Relaxed structures from a DFT study of an N vacancy near the interface of SiO2 on Si3N4

They can include metastable forms and reference structures, such as a clean host or a free molecule. Learned potentials proposed many of the starting structures, and made any amorphous part.

A periodic cell (H22N161O150Si194, charge +2, net moment 1 μB), relaxed in HSE06:
527
Lattice="11.3 11.3 0 -11.3 11.3 0 0.0291 0.0511 25.4063" pbc="T T T"
Si 1.054 19.254 0.01
O 6.31 10.141 0.135
Si -4.426 8.623 0.237
Si 6.872 8.621 0.241
O -5.008 10.138 0.156
N 1.803 6.472 0.348
Si -8.079 9.726 0.33
Si 3.221 9.73 0.302
O -0.791 10.581 0.32
O -2.295 5.902 0.364
N -0.573 7.864 0.434
O 10.517 10.573 0.363
O -2.281 17.194 0.363
N 1.804 17.782 0.355
N -0.572 19.175 0.455
Si -1.645 2.236 0.714
Si -1.66 13.549 0.689
O 4.996 5.918 0.796
N -7.098 8.362 0.816
N 4.197 8.367 0.807
O 5.01 17.218 0.788
N 1.684 9.263 0.878
N 1.694 20.571 0.935
O -0.2 2.929 0.99
O -0.216 14.25 0.957
Si 1.176 2.014 1.078
N -7.528 11.131 1.14
N 3.786 11.144 1.087
Si 1.157 13.328 1.058
Si -5.167 16.1 1.081
Si 6.138 16.088 1.073
N -2.986 3.077 1.296
Si 3.491 3.835 1.327
Si -5.789 10.897 1.31
Si 5.517 10.904 1.28
N -2.998 14.387 1.29
Si 3.492 15.13 1.319
Si -1.277 6.606 1.4
Si -1.284 17.915 1.409
N -5.027 12.323 1.637
N 6.284 12.326 1.628
O -8.724 13.842 1.692
O 2.559 13.85 1.681
N -6.202 14.812 1.728
N 5.1 14.805 1.719
N -4.66 7.956 1.825
N 6.628 7.959 1.827
N -2.027 12.167 1.825
Si -0.669 11.123 1.875
Si 10.645 11.116 1.914
N 9.291 12.166 1.869
N -0.083 5.497 1.997
Si 1.534 6.133 1.965
N -0.085 16.814 2.012
Si 1.536 17.429 1.968
Si -3.515 12.889 2.075
Si 7.79 12.882 2.087
N 0.715 0.866 2.248
N 0.688 12.179 2.208
N 2.728 4.967 2.341
N 2.732 16.265 2.336
N -4.178 5.269 2.424
Si -6.254 8.398 2.366
Si 5.034 8.414 2.367
N -4.182 16.58 2.429
Si 1.31 9.189 2.57
Si 1.331 20.488 2.63
Si 5.53 13.449 2.719
Si -5.771 13.456 2.719
Si -3.255 3.881 2.798
N -6.089 10.032 2.83
N 5.212 10.05 2.798
Si -3.259 15.19 2.792
Si -3.885 6.908 2.932
N -2.135 7.084 2.897
H -1.019 9.054 2.939
N -0.309 9.771 2.853
Si -7.532 10.999 2.926
Si 3.765 11.013 2.877
Si -3.905 18.221 2.945
N -2.148 18.407 2.897
N -0.287 21.077 2.914
H -0.994 20.352 2.98
N 1.475 7.538 3.081
N 1.489 18.834 3.092
Si -0.303 4.598 3.442
N -4.217 13.843 3.411
N 7.086 13.84 3.418
H 3.665 18.121 3.443
H 3.617 6.892 3.461
N 2.393 10.176 3.507
Si -0.314 15.913 3.453
N -8.877 10.148 3.649
N -6.987 12.558 3.64
N 4.316 12.557 3.629
N 0.9 3.411 3.749
N -1.793 3.829 3.731
N -6.887 7.457 3.675
N 4.399 7.487 3.683
N 0.879 14.717 3.738
N -1.806 15.152 3.733
Si 0.732 1.687 3.845
Si 2.396 4.24 3.846
Si 0.715 12.984 3.814
Si 2.387 15.52 3.831
H -1.541 1.873 4.074
H -1.566 13.161 4.087
N -0.826 12.574 4.436
N -0.813 1.309 4.485
Si -1.632 6.68 4.524
Si -1.65 18.019 4.526
N -0.126 5.966 4.639
N -4.45 7.346 4.567
N 6.817 7.373 4.572
N 2.421 5.659 4.739
Si 1.345 6.907 4.719
N 2.412 16.941 4.727
N -0.145 17.295 4.653
Si 1.344 18.19 4.711
N 1.962 12.431 4.894
N 3.445 3.523 4.998
N -9.327 12.434 4.959
N 3.446 14.809 4.976
N -2.845 5.515 5.129
Si -6.03 7.171 5.124
Si 5.236 7.207 5.148
Si 1.899 10.707 5.086
Si 3.528 13.145 5.091
Si -7.763 13.167 5.087
H -3.851 13.747 5.149
N -2.86 16.857 5.115
Si -9.44 10.725 5.195
H 7.447 13.729 5.182
Si -2.243 3.983 5.448
Si -2.264 15.322 5.442
N 0.336 10.396 5.665
N -2.018 7.74 5.839
Si -1 11.589 5.756
Si 10.25 11.676 5.828
N -2.056 19.098 5.828
N 0.298 21.767 5.764
Si -3.498 6.818 5.912
H -5.788 10.651 5.853
N -3.217 13.994 5.923
Si 3.31 16.258 5.942
Si -3.526 18.147 5.91
Si 3.313 4.984 5.964
N 4.865 5.669 6.025
N 8.083 13.972 5.955
N 4.856 16.969 6.023
N 1.856 7.675 6.216
N 3.06 10.128 6.242
N -2.352 10.64 6.241
N 1.877 18.974 6.198
H -0.382 4.91 6.331
N 8.904 10.724 6.306
H 5.541 10.666 6.443
H -0.47 16.314 6.376
N -6.203 8.29 6.497
N 5.058 8.273 6.548
N -1.071 4.231 6.633
N -8.317 10.125 6.563
N -7.073 12.804 6.643
N 4.158 12.823 6.683
N -1.14 15.608 6.657
Si -7.896 8.399 6.767
Si 3.348 8.509 6.792
Si -6.801 11.116 6.791
Si -1.972 9.05 6.869
Si -2.062 20.4 6.868
Si 4.259 11.122 6.973
N -0.577 12.132 7.303
N -0.624 0.898 7.404
N 2.29 5.138 7.385
N -4.299 6.534 7.383
Si 0.359 10.626 7.37
N 2.281 16.433 7.354
Si -5.5 16.575 7.423
Si 5.792 16.552 7.418
N -4.298 17.865 7.394
Si -3.821 13.768 7.495
Si 7.438 13.79 7.526
Si 0.236 21.983 7.459
N -5.226 14.835 7.6
N 6.036 14.826 7.609
Si 1.837 6.772 7.742
N -3.582 9.137 7.716
N 7.67 9.183 7.741
Si -3.274 10.863 7.707
Si 1.834 18.043 7.718
Si -4.941 8.117 7.836
Si 6.311 8.14 7.843
Si 7.952 10.912 7.776
N -4.501 12.103 7.793
N -0.53 9.265 7.942
N 6.772 12.181 7.928
Si -6.599 13.833 8.026
N -0.621 20.589 7.956
N 1.621 11.503 8.143
Si 4.646 13.84 8.078
Si -1.048 3.809 8.248
Si -1.072 15.088 8.24
N 3.173 7.672 8.32
N -9.729 11.543 8.252
N 0.558 14.449 8.275
N 3.217 18.906 8.291
N 0.587 3.154 8.362
Si 0.515 12.782 8.402
Si 0.491 1.512 8.508
N -2.422 2.776 8.514
N -6.881 10.728 8.494
N -2.393 13.997 8.487
Si -8.566 10.396 8.584
Si 1.931 15.349 8.624
Si 1.987 4.05 8.661
N 4.19 10.846 8.701
N 4.924 5.53 8.857
N 0.601 6.94 8.946
N -8.002 14.346 8.88
N 3.239 14.381 8.881
N 4.938 16.798 8.858
N 0.544 18.208 8.867
N -2.432 11.162 9.167
N 8.833 11.219 9.234
Si -5.554 11.636 9.167
Si 5.619 11.684 9.234
Si 0.212 19.846 9.219
Si 0.248 8.592 9.298
Si 4.307 7.013 9.435
N -5.659 8.124 9.445
Si 2.574 10.969 9.438
Si 4.348 18.266 9.442
N 5.616 8.152 9.462
N -1.063 4.856 9.595
Si -1.898 12.752 9.569
Si 9.282 12.845 9.613
N -6.097 13.139 9.603
N -1.118 16.151 9.592
H 5.303 16.219 9.603
H -5.954 16.316 9.621
N 1.777 20.698 9.624
N 5.07 13.175 9.71
N 1.688 9.541 9.869
H -1.963 5.034 10.014
N -0.224 12.556 9.962
N -0.305 1.311 10.065
N 1.685 16.155 10.141
N 1.739 4.826 10.18
Si 0.271 5.737 10.208
H -1.94 16.073 10.171
Si 0.211 17.038 10.177
N -4.81 10.634 10.275
N 6.412 10.663 10.303
Si 3.534 13.602 10.421
Si -7.52 13.681 10.422
Si -3.229 11.166 10.673
Si 7.963 11.225 10.697
N 2.39 12.292 10.672
Si -5.394 9.124 10.824
Si 5.837 9.145 10.846
N -0.32 20.094 10.836
N -0.399 8.663 10.883
H -2.466 18.536 10.944
N 3.875 6.513 11.031
H -2.494 7.011 11.031
N -2.863 12.866 10.964
N 8.296 12.945 10.998
N 3.874 17.788 11.02
Si 2.899 16.34 11.332
Si 1.299 20.569 11.279
Si 2.956 5.055 11.358
Si 0.636 12.155 11.37
Si 1.163 9.205 11.467
Si 0.023 0.717 11.561
N 3.61 14.795 11.711
N -7.509 14.857 11.697
Si -1.301 18.967 11.726
N -0.123 6.24 11.838
Si -1.326 7.52 11.764
N -0.141 17.652 11.779
O -4.219 8.742 11.903
O 7.026 8.782 11.929
N -6.794 9.176 11.876
N 4.448 9.173 11.915
N -10.227 10.811 12.079
N -2.57 10.756 12.224
Si -7.505 7.647 12.289
Si 3.758 7.639 12.324
N 0.917 10.67 12.269
N 8.605 10.849 12.269
N 2.071 19.399 12.308
N 2.031 8.01 12.407
Si -2.21 12.475 12.478
Si 8.794 12.572 12.569
N -0.515 12.907 12.582
N -0.809 1.592 12.742
O 2.204 16.794 12.741
O 2.246 5.42 12.782
Si 1.15 6.609 12.941
Si 1.148 18.013 12.867
Si -3.832 9.931 12.994
Si 7.366 9.964 13.032
N -5.178 11.07 13.002
O -5.631 16.049 12.969
O 5.568 16.014 12.952
N 6.015 11.078 13.056
N -1.705 8.15 13.307
Si 4.556 10.226 13.328
Si -6.648 10.251 13.274
Si -6.726 14.867 13.283
Si 4.435 14.863 13.273
N -1.698 19.562 13.285
O -8.002 11.157 13.413
H -1.119 8.948 13.528
O 3.212 11.099 13.53
O -5.883 13.544 13.597
O 5.202 13.506 13.633
H -1.065 20.295 13.581
N -6.647 7.064 13.729
Si -9.554 10.815 13.703
O -3.25 12.951 13.651
O 7.817 13.054 13.75
N 4.66 7.05 13.751
Si 1.649 10.736 13.804
Si -5.307 5.952 13.911
O -3.861 6.738 13.868
Si -4.772 12.448 13.943
Si -5.259 17.296 13.927
O -3.823 18.097 13.872
Si 6.321 12.452 14.026
Si 0.095 13.195 14.133
Si 0.027 1.93 14.189
O 1.119 3.105 14.162
O 1.156 14.399 14.197
O 0.814 18.299 14.432
O 0.807 6.867 14.512
Si -2.9 7.918 14.511
O -10.424 11.891 14.483
Si -2.883 19.288 14.509
O 3.565 3.73 14.587
N -3.734 9.426 14.639
O 0.893 11.873 14.621
O 3.527 15.125 14.626
O 1.507 20.798 14.566
O 1.443 9.414 14.675
N 7.529 9.466 14.668
N 4.806 9.531 14.905
N -6.451 9.569 14.859
Si -6.792 7.941 15.214
Si 4.486 7.902 15.247
O -1.074 13.469 15.187
O -1.079 2.213 15.287
O -5.121 5.172 15.325
O -5.064 16.505 15.334
Si 2.201 3.297 15.39
O -4.891 11.828 15.447
Si 2.196 14.621 15.435
Si 1.514 19.411 15.402
Si 1.491 8.012 15.46
O 6.269 11.819 15.521
Si -5.011 10.194 15.62
Si 6.223 10.174 15.668
O 3.012 7.607 15.802
O 3.022 18.997 15.767
O -2.193 7.724 15.943
O -2.158 19.102 15.931
O -8.932 13.16 16.18
O 2.391 13.202 16.245
O -5.703 7.409 16.312
O 5.599 7.411 16.34
O 1.487 4.349 16.439
O 1.486 15.693 16.463
Si -5.003 5.981 16.716
Si -4.964 17.304 16.732
O -0.846 5.746 16.849
Si -1.085 13.307 16.789
O -0.802 17.143 16.831
O 0.804 19.632 16.821
Si -1.068 1.987 16.885
O 0.808 8.23 16.893
Si -2.026 6.777 17.242
O -5.165 9.971 17.225
O -2.567 12.847 17.157
O 8.741 12.839 17.211
Si -1.994 18.149 17.232
O 0.088 0.938 17.256
O -3.518 6.121 17.344
O 6.119 9.944 17.273
O 0.068 12.298 17.271
O -3.477 17.483 17.341
Si 0.198 4.659 17.43
Si -9.605 12.206 17.366
Si 1.671 12.211 17.374
Si 0.171 15.989 17.406
O -9.311 10.592 17.477
O 1.939 10.586 17.472
O -0.776 14.7 17.504
O -0.693 3.338 17.641
O 5.435 16.43 17.737
O -5.808 16.436 17.751
Si 1.207 9.258 18.102
Si 1.217 20.58 18.09
O -6.6 14.104 18.375
O 4.666 14.088 18.374
O -1.65 7.51 18.647
Si -5.473 10.774 18.611
Si -3.328 13.085 18.55
Si 7.94 13.09 18.583
O -4.012 14.553 18.601
O 7.248 14.553 18.594
O -1.628 18.87 18.645
O -0.22 9.698 18.732
Si 5.812 10.763 18.65
O -4.47 12.001 18.698
O 6.812 11.995 18.72
O -9.02 12.913 18.694
O 2.252 12.873 18.732
Si -5.482 15.217 18.744
Si 5.773 15.215 18.734
O -0.196 21.036 18.738
O -6.924 11.473 18.753
O 4.36 11.456 18.788
O 0.619 5.127 18.898
O 0.552 16.394 18.904
Si 3.813 12.943 19.141
Si -7.461 12.958 19.126
O 2.094 8.412 19.192
O 2.079 19.699 19.169
Si -1.334 8.842 19.541
Si -1.315 20.189 19.555
O -2.251 12.785 19.705
O 9.016 12.81 19.742
O -2.752 9.57 19.767
O 8.564 9.609 19.794
O -5.273 9.837 19.921
O 6.032 9.836 19.963
O 3.841 6.574 20.211
O -5.555 15.93 20.181
O 5.711 15.937 20.168
O 3.822 17.891 20.221
Si 0.748 4.983 20.504
Si 2.51 7.481 20.476
Si 0.719 16.279 20.502
Si 2.483 18.788 20.476
O 1.843 3.815 20.726
O -7.383 13.413 20.669
O 3.911 13.424 20.676
O 1.828 15.125 20.724
Si -3.94 9.84 20.849
O 1.323 6.45 20.932
Si 7.371 9.851 20.88
O 1.295 17.753 20.914
O -0.708 8.739 21.045
Si 4.84 5.619 21.083
Si 4.821 16.928 21.081
O -0.685 20.081 21.058
Si -2.337 12.281 21.24
O -0.636 4.547 21.286
Si 8.951 12.302 21.275
O -0.659 15.851 21.294
Si 3.134 3.247 21.512
O -3.644 11.321 21.487
O 7.654 11.331 21.528
Si 3.121 14.557 21.509
O -1.073 11.351 21.612
O 10.228 11.381 21.632
O 2.882 8.466 21.718
O 2.838 19.779 21.721
O 3.994 4.546 21.961
O -5.514 6.534 21.979
O 5.797 6.536 21.98
O -4.04 8.708 22.004
O 7.282 8.708 22.023
O -2.341 13.699 22.027
O 3.976 15.858 21.962
O -2.341 2.42 22.058
Si -0.47 9.947 22.132
Si -0.466 21.282 22.156
O -10.192 10.294 22.401
O 1.107 10.255 22.363
Si -1.247 3.557 22.461
Si -1.268 14.846 22.454
O -8.635 13.762 22.819
O 2.653 13.774 22.815
Si -4.491 7.4 22.868
Si 6.817 7.397 22.876
O -0.011 2.682 23.002
Si -9.123 9.23 22.981
Si 2.185 9.21 22.96
O -0.022 13.986 22.996
O -3.214 6.481 23.275
O -3.205 17.781 23.282
O -1.17 9.446 23.495
O -1.172 20.777 23.517
Si 1.41 2.936 23.685
O -1.949 4.339 23.697
Si 1.397 14.247 23.678
O -1.98 15.614 23.693
O 1.453 4.614 23.758
O 1.281 8.145 23.793
O 1.442 15.925 23.762
O 1.273 19.48 23.829
O 3.68 6.539 24.011
O 3.672 17.851 24.012
O -8.089 9.842 24.088
O 3.213 9.833 24.061
Si -2.962 5.361 24.43
N -5.185 7.785 24.39
N 6.118 7.777 24.396
Si -2.964 16.658 24.435
Si 2.544 5.5 24.581
Si 2.538 16.808 24.583
H -1.745 13.115 24.725
H -1.718 1.796 24.75
O 1.504 1.887 24.922
O 1.498 13.195 24.907
O -4.366 4.752 25.018
O -4.373 16.064 25.025
Si -6.588 7.16 25.131
Si 4.71 7.161 25.134
Si -1.336 9.263 25.084
Si -1.337 20.568 25.103
O 3.355 4.232 25.189
O 3.356 15.543 25.183
Si 1.082 7.989 25.381
O -2.855 8.894 25.363
O 8.448 8.881 25.375
